Relaxed surfaces of Hf2Ta4Rh5Ir2Sb7 (P1)

Miller indices refer to the conventional cell with roughly a = 7.6 Å, b = 7.6 Å, c = 7.6 Å, alpha = 99.6°, beta = 99.6°, gamma = 99.6°. A slab's termination, or an adsorbate's site, needn't be the most stable one. Unless it was free, the lattice is the bulk crystal's, which may come from another functional.

A (010) slab (4 Hf, 4 Ir, 10 Rh, 14 Sb and 8 Ta atoms), relaxed in r2SCAN with the first 15 atoms held:
40
Lattice="7.5787 0 0 -1.2464 7.4764 0 0 0 28.7891" pbc="T T F"
Sb 6.263 4.967 11.793
Rh 5.075 7.361 11.774
Ta 5.078 2.111 12.193
Sb 2.677 6.802 12.854
Rh 2.573 1.645 13.019
Hf 1.236 4.032 13.307
Sb -0.002 1.119 13.809
Rh 6.337 3.434 13.971
Sb 3.806 3.304 14.818
Rh 2.347 5.558 15.215
Ta 2.522 0.432 15.388
Sb -0.175 5.144 15.795
Rh 0.123 0.067 16.284
Hf 6.307 2.367 16.408
Sb 3.873 7.045 16.776
Sb 4.867 4.488 7.441
Rh 3.685 7.008 7.975
Ta 3.825 1.92 8.262
Sb 1.107 6.604 8.343
Rh 1.41 1.584 8.97
Hf -0.054 3.964 9.041
Sb 6.45 1.068 9.436
Ir 5.007 3.38 9.967
Ta 3.759 5.827 10.087
Sb 2.482 3.068 10.738
Ir 1.269 5.447 10.915
Ta 1.29 0.229 11.161
Ir 3.741 1.936 17.194
Ta 2.475 4.339 17.463
Sb 1.273 1.573 17.995
Ir -0.001 3.932 18.257
Ta 6.351 6.241 18.547
Sb 4.974 3.512 19.065
Rh 3.777 5.863 19.137
Ta 3.833 0.605 19.489
Rh 1.329 0.257 20.18
Sb 1.324 5.29 20.29
Hf -0.026 2.556 20.535
Rh 5.03 1.976 21.132
Sb 5.129 7.213 21.129

A (010) slab (8 Hf, 8 Ir, 20 Rh, 28 Sb and 16 Ta atoms), relaxed in r2SCAN with the first 34 atoms held:
80
Lattice="7.5796 0 0 2.4924 14.951 0 0 0 29.6355" pbc="T T F"
Sb 5.116 0.481 11.793
Rh 7.672 1.259 11.774
Sb 6.362 7.956 11.793
Rh 8.919 8.735 11.774
Ta 2.493 2.119 12.193
Ta 3.74 9.594 12.193
Sb 7.515 3.717 12.854
Sb 8.762 11.192 12.854
Rh 2.445 4.667 13.019
Rh 3.691 12.142 13.019
Hf 5.02 5.593 13.307
Hf 6.267 13.069 13.307
Sb 2.35 7.293 13.809
Sb 3.597 14.769 13.809
Rh 3.592 0.66 13.971
Rh 4.838 8.136 13.971
Sb 3.879 3.179 14.818
Sb 5.125 10.654 14.818
Rh 6.343 4.247 15.215
Rh 7.589 11.722 15.215
Ta 1.258 4.917 15.388
Ta 2.504 12.392 15.388
Sb 6.349 6.802 15.795
Sb 7.595 14.277 15.795
Rh 1.293 7.344 16.284
Rh 2.539 14.819 16.284
Hf 2.544 0.865 16.408
Hf 3.79 8.341 16.408
Sb 7.559 2.496 16.776
Sb 8.805 9.972 16.776
Ir 2.534 3.481 17.208
Ir 3.78 10.956 17.208
Ta 5.094 4.307 17.445
Ta 6.341 11.783 17.445
Sb 6.095 9.448 7.437
Rh 7.693 2.763 7.99
Rh 8.786 10.198 7.98
Ta 2.432 3.444 8.305
Sb 7.52 5.371 8.324
Ta 3.735 10.872 8.277
Sb 8.814 12.815 8.322
Rh 2.535 5.808 9.005
Hf 5.126 6.873 9.045
Rh 3.824 13.299 8.988
Hf 6.416 14.341 9.122
Sb 1.272 0.934 9.444
Sb 2.455 8.41 9.413
Ir 3.835 1.989 9.876
Ir 4.986 9.446 9.964
Ta 6.381 2.812 10.107
Ta 7.617 10.283 10.09
Sb 3.868 4.506 10.743
Sb 5.108 11.981 10.748
Ir 6.394 5.324 10.932
Ir 7.652 12.808 10.925
Ta 1.238 6.162 11.19
Ta 2.508 13.636 11.162
Sb 2.574 5.985 17.995
Sb 3.829 13.446 18
Ir 5.11 6.822 18.244
Ir 6.363 14.298 18.253
Ta 6.346 0.182 18.537
Ta 7.573 7.67 18.522
Sb 3.881 1.973 19.075
Rh 6.408 2.76 19.131
Sb 5.116 9.456 19.074
Rh 7.634 10.255 19.128
Ta 1.225 3.626 19.523
Ta 2.45 11.061 19.489
Sb 6.236 5.268 20.213
Rh 1.256 6.185 20.189
Rh 2.522 13.566 20.184
Sb 7.494 12.759 20.266
Hf 3.754 7.079 20.603
Hf 5.028 14.496 20.551
Sb 7.566 1.176 21.079
Sb 8.746 8.745 21.123
Rh 2.387 2.205 21.158
Rh 3.598 9.687 21.165
Sb 2.811 4.666 21.931

A (001) slab (4 Hf, 4 Ir, 10 Rh, 14 Sb and 8 Ta atoms), relaxed in r2SCAN with the first 15 atoms held:
40
Lattice="7.5767 0 0 1.2642 7.4734 0 0 0 28.8789" pbc="T T F"
Rh 7.706 1.214 11.822
Sb 5.125 0.462 11.866
Ta 2.504 2.079 12.212
Sb 7.521 3.745 12.789
Ir 2.538 4.67 12.974
Ta 5.007 5.575 13.299
Sb 2.351 7.293 13.851
Rh 3.568 0.566 14.056
Sb 3.858 3.11 14.823
Rh 6.252 4.251 15.085
Hf 1.244 4.879 15.375
Sb 6.343 6.758 15.878
Rh 1.343 7.395 16.327
Ta 2.511 0.831 16.452
Sb 7.497 2.508 16.759
Sb 4.924 1.582 7.489
Rh 7.528 2.67 7.893
Hf 2.543 3.359 8.13
Sb 7.595 5.273 8.474
Rh 2.664 5.9 8.978
Ta 5.142 6.875 9.152
Sb 1.212 0.976 9.434
Ir 3.727 1.854 9.993
Hf 6.366 2.781 10.074
Sb 3.881 4.458 10.681
Rh 6.344 5.414 10.972
Ta 1.288 6.163 11.161
Ir 2.511 3.297 17.228
Hf 5.118 4.275 17.473
Sb 2.583 5.861 17.936
Rh 5.019 6.888 18.271
Ta 6.336 0.171 18.567
Sb 3.921 1.956 19.122
Rh 6.459 2.721 19.233
Ta 1.246 3.517 19.549
Ir 1.349 6.09 20.163
Sb 6.233 5.34 20.256
Ta 3.734 7.042 20.452
Sb 7.51 1.135 21.224
Rh 2.396 1.979 21.194

A (-321) slab (10 Hf, 10 Ir, 25 Rh, 35 Sb and 20 Ta atoms), relaxed in r2SCAN with the first 20 atoms held:
100
Lattice="10.7198 0 0 3.5903 17.6896 0 0 0 24.0581" pbc="T T F"
Sb 1.71 1.268 11.873
Rh 2.679 3.835 11.944
Rh 6.104 6.392 11.886
Sb 12.644 16.492 11.897
Ta 10.752 3.812 12.01
Ta 3.558 6.364 12.003
Rh 9.831 8.634 12.017
Hf 7.153 8.806 11.985
Sb 5.442 11.331 12.014
Rh 2.887 11.41 11.967
Sb 9.012 13.804 12.035
Ta 3.611 13.893 12.006
Ir 6.257 13.85 12.026
Hf 7.172 16.427 12.03
Ta 7.154 1.245 12.065
Sb 5.414 3.82 12.103
Sb 8.806 6.225 12.123
Sb 12.446 9.002 12.063
Ir 9.918 16.439 12.082
Rh 9.76 1.381 12.185
Sb 8.882 13.913 7.335
Sb 1.841 0.986 7.37
Sb 9.167 6.204 7.403
Sb 5.429 11.299 7.435
Sb 12.574 16.236 7.425
Sb 5.631 3.627 7.46
Hf 10.635 11.44 7.634
Hf 10.798 3.58 7.746
Rh 6.524 6.418 7.699
Sb 12.427 8.956 7.749
Rh 9.775 16.539 7.71
Ta 7.271 1.234 7.823
Rh 2.815 3.467 7.784
Ta 7.235 8.842 7.789
Ta 3.501 13.88 7.803
Rh 6.155 13.965 7.81
Ta 7.146 16.421 7.782
Rh 9.773 1.175 7.867
Ir 9.741 8.871 7.88
Ir 2.68 11.477 7.858
Sb 1.969 5.117 9.677
Hf 7.196 5.098 9.736
Sb 5.258 7.567 9.681
Rh 9.653 12.732 9.666
Hf 10.708 15.179 9.737
Rh 2.844 0.001 9.789
Ta 3.613 2.515 9.805
Ta 3.608 10.138 9.806
Rh 6.28 10.133 9.778
Ta 7.095 12.697 9.754
Ir 6.32 2.436 9.877
Sb 9.026 2.458 9.921
Ir 9.957 5.014 9.864
Ta 10.716 7.522 9.857
Rh 13.395 14.938 9.857
Sb 5.269 15.307 9.87
Sb 8.978 17.677 9.874
Rh 2.616 7.688 9.96
Sb 9.003 10.219 10.012
Sb 12.299 12.558 10.001
Sb 9.065 10.186 14.029
Rh 2.519 0.07 14.134
Sb 1.816 5.056 14.139
Sb 5.424 7.517 14.135
Sb 12.459 12.615 14.059
Rh 13.448 15.15 14.14
Ta 10.661 0.036 14.231
Rh 6.26 2.282 14.197
Hf 3.588 2.511 14.219
Sb 8.829 2.778 14.207
Rh 10.013 5.114 14.175
Ir 2.718 7.528 14.192
Ta 10.751 7.602 14.239
Ta 10.796 15.211 14.245
Hf 3.612 10.118 14.278
Ir 6.361 10.081 14.253
Ta 7.177 12.625 14.255
Rh 9.822 12.72 14.317
Sb 5.454 15.207 14.289
Sb 8.79 17.551 14.344
Ta 7.179 1.213 16.239
Ir 9.729 1.329 16.201
Rh 6.193 6.399 16.241
Ta 7.183 8.774 16.249
Rh 9.798 8.935 16.203
Ta 10.715 11.367 16.213
Rh 6.306 13.619 16.239
Hf 3.628 13.778 16.232
Ir 2.753 3.955 16.269
Ta 3.663 6.338 16.294
Rh 2.584 11.366 16.254
Rh 10.12 16.363 16.263
Sb 1.706 1.405 16.356
Hf 10.729 3.912 16.386
Sb 8.961 6.331 16.535
Sb 5.514 3.684 16.564
Sb 1.847 8.699 16.609
Sb 9.102 13.751 16.645
Sb 12.751 16.326 16.607
Sb 5.425 11.126 16.679

A (21-3) slab (10 Hf, 10 Ir, 25 Rh, 35 Sb and 20 Ta atoms), relaxed in r2SCAN with the first 20 atoms held:
100
Lattice="10.7198 0 0 -3.5356 17.6888 0 0 0 24.059" pbc="T T F"
Sb 1.71 2.404 11.928
Sb 8.871 5.172 11.891
Sb 5.493 7.51 11.886
Rh -1.031 10.032 11.873
Rh 2.704 15.12 11.929
Rh -0.664 17.664 11.946
Ta 7.154 2.559 12.043
Rh 9.76 2.731 11.986
Hf 3.578 5.007 12.021
Hf 0.022 7.592 12.009
Ir 2.767 7.643 12.025
Ta 7.142 10.119 11.956
Ta 3.62 12.622 12.003
Ta 0.056 15.166 11.981
Sb 5.439 15.25 12.021
Sb 1.891 17.665 12.037
Sb 1.671 10.153 12.137
Sb -1.698 12.603 12.094
Ir 6.266 12.618 12.05
Rh 6.256 4.948 12.186
Sb 8.993 5.222 7.344
Sb 5.437 0.253 7.375
Sb 1.932 2.664 7.394
Sb 5.433 7.79 7.444
Sb -1.55 12.797 7.385
Sb 5.418 15.273 7.398
Hf 10.679 0.033 7.7
Hf 7.156 2.709 7.724
Ta 3.69 5.095 7.738
Ta 0.044 7.502 7.729
Rh -0.975 9.983 7.708
Sb 1.752 9.965 7.676
Rh 6.519 12.584 7.69
Rh 2.713 -0.001 7.816
Ir 9.847 2.61 7.802
Rh 6.169 5.166 7.838
Ir 2.698 7.452 7.817
Ta 7.175 10.163 7.763
Rh 2.607 15.394 7.786
Ta 0.057 15.284 7.851
Rh -0.699 6.286 9.741
Hf -0.053 11.332 9.748
Sb 5.258 11.513 9.71
Sb 1.952 13.779 9.726
Hf 7.193 13.888 9.746
Ta 3.577 16.437 9.745
Rh 6.167 16.402 9.707
Ta 3.62 1.256 9.762
Ta 0.027 3.765 9.772
Rh 2.736 3.766 9.781
Sb 8.837 8.662 9.774
Ta 3.613 8.858 9.835
Rh 6.222 9.08 9.806
Ir -0.774 14.024 9.845
Sb 8.984 1.228 9.938
Ir 6.262 1.305 9.868
Sb 5.431 3.887 9.903
Sb 1.844 6.251 9.906
Rh 2.669 11.239 9.95
Sb -1.905 16.522 9.938
Sb 9.046 1.15 14.002
Sb -1.895 16.507 13.965
Rh 2.521 3.704 14.118
Rh 6.31 8.847 14.094
Sb -1.752 8.907 14.11
Sb 1.731 13.772 14.148
Rh -0.918 14.106 14.147
Hf 3.588 1.25 14.228
Ir 6.348 1.354 14.2
Ta -0.055 3.823 14.193
Ir -0.856 6.337 14.239
Ta 3.608 8.851 14.206
Sb 5.439 11.316 14.208
Rh 2.897 11.383 14.152
Ta 7.172 13.882 14.236
Sb 5.197 3.868 14.35
Sb 1.904 6.252 14.26
Ta 7.2 6.279 14.257
Hf 3.564 16.362 14.286
Rh 6.251 16.316 14.367
Rh -0.76 10.062 16.138
Rh 9.729 2.447 16.165
Ta 7.222 2.557 16.221
Rh 6.55 5.029 16.242
Ta 0.102 7.741 16.191
Rh 2.674 7.793 16.201
Ir 6.366 12.682 16.242
Ta -0.043 15.184 16.199
Ir -0.971 17.531 16.222
Hf 7.352 10.118 16.305
Hf 3.634 12.683 16.294
Rh 2.566 15.17 16.27
Ta 7.137 17.635 16.267
Sb 1.663 2.401 16.353
Sb 5.522 7.703 16.455
Sb 5.378 0.157 16.603
Sb 9.173 5.18 16.649
Sb 1.92 10.323 16.63
Sb -1.587 12.765 16.552
Sb 5.412 15.285 16.715

A (100) slab (4 Hf, 4 Ir, 10 Rh, 14 Sb and 8 Ta atoms), relaxed in r2SCAN with the first 16 atoms held:
40
Lattice="7.5787 0 0 1.2753 7.4686 0 0 0 28.9047" pbc="T T F"
Rh 7.612 1.327 11.75
Sb 5.081 0.471 11.791
Hf 2.511 2.097 12.203
Sb 7.538 3.768 12.816
Ir 2.568 4.703 13.103
Ta 5.043 5.568 13.309
Sb 2.376 7.35 13.789
Rh 3.622 0.533 14.079
Sb 3.952 3.095 14.825
Rh 6.35 4.265 15.157
Ta 1.316 4.903 15.372
Sb 6.424 6.77 15.848
Rh 1.427 7.351 16.239
Ta 2.551 0.834 16.417
Sb 7.606 2.518 16.774
Rh 2.602 3.397 17.131
Sb 4.892 1.816 7.455
Rh 7.579 2.726 7.961
Ta 2.543 3.376 8.238
Sb 7.578 5.334 8.38
Rh 2.729 5.838 8.884
Ta 5.185 6.862 9.112
Sb 1.269 0.963 9.422
Rh 3.791 1.925 9.906
Ta 6.381 2.816 10.064
Sb 3.841 4.453 10.714
Ir 6.298 5.345 10.927
Hf 1.291 6.177 11.131
Ta 5.145 4.311 17.449
Sb 2.561 5.861 17.967
Ir 5.021 6.831 18.209
Hf 6.373 0.22 18.574
Sb 3.901 1.991 19.038
Rh 6.39 2.86 19.164
Hf 1.259 3.559 19.592
Sb 6.255 5.388 20.289
Ir 1.413 6.191 20.256
Ta 3.808 7.073 20.45
Rh 2.522 1.912 21.229
Sb 7.562 1.254 21.252

A (1-10) slab (4 Hf, 4 Ir, 10 Rh, 14 Sb and 8 Ta atoms), relaxed in r2SCAN with the first 14 atoms held:
40
Lattice="7.5787 0 0 2.5217 9.4521 0 0 0 26.583" pbc="T T F"
Rh 6.143 4.295 11.58
Hf 5.033 6.738 11.606
Sb 7.67 2.146 11.743
Rh 2.673 2.211 12.44
Sb 6.321 9.368 12.459
Ir 6.279 0.318 13.295
Ta 5.073 2.674 13.29
Sb 2.481 7.319 13.288
Sb 6.474 5.336 14.037
Hf 1.279 0.659 14.142
Ir 5.09 7.687 14.194
Sb 2.549 3.461 14.821
Ta 7.565 8.074 14.995
Rh 8.872 5.818 15.153
Sb 1.221 2.885 7.724
Sb 5.099 0.796 8.375
Hf 2.425 5.446 8.45
Ir 3.832 3.146 8.58
Sb 3.802 8.109 8.976
Ta 6.313 3.466 9.217
Rh 7.581 1.069 9.35
Sb 7.51 6.06 9.916
Ta 2.541 1.322 9.957
Rh 6.335 8.545 10.015
Rh 2.524 6.567 10.761
Ta 8.86 8.805 10.783
Sb 3.603 4.147 10.963
Rh 5.109 3.748 15.761
Ta 3.746 6.026 15.761
Sb 6.384 1.285 15.905
Rh 1.369 1.792 16.471
Ta 7.681 3.933 16.561
Sb 4.852 8.852 16.819
Ta 6.334 6.317 17.081
Rh 7.463 8.889 17.218
Hf 3.838 1.967 17.261
Sb 9.078 6.781 17.776
Rh 4.093 6.688 18.07
Sb 4.797 4.201 18.743
Ir 7.359 4.9 18.717
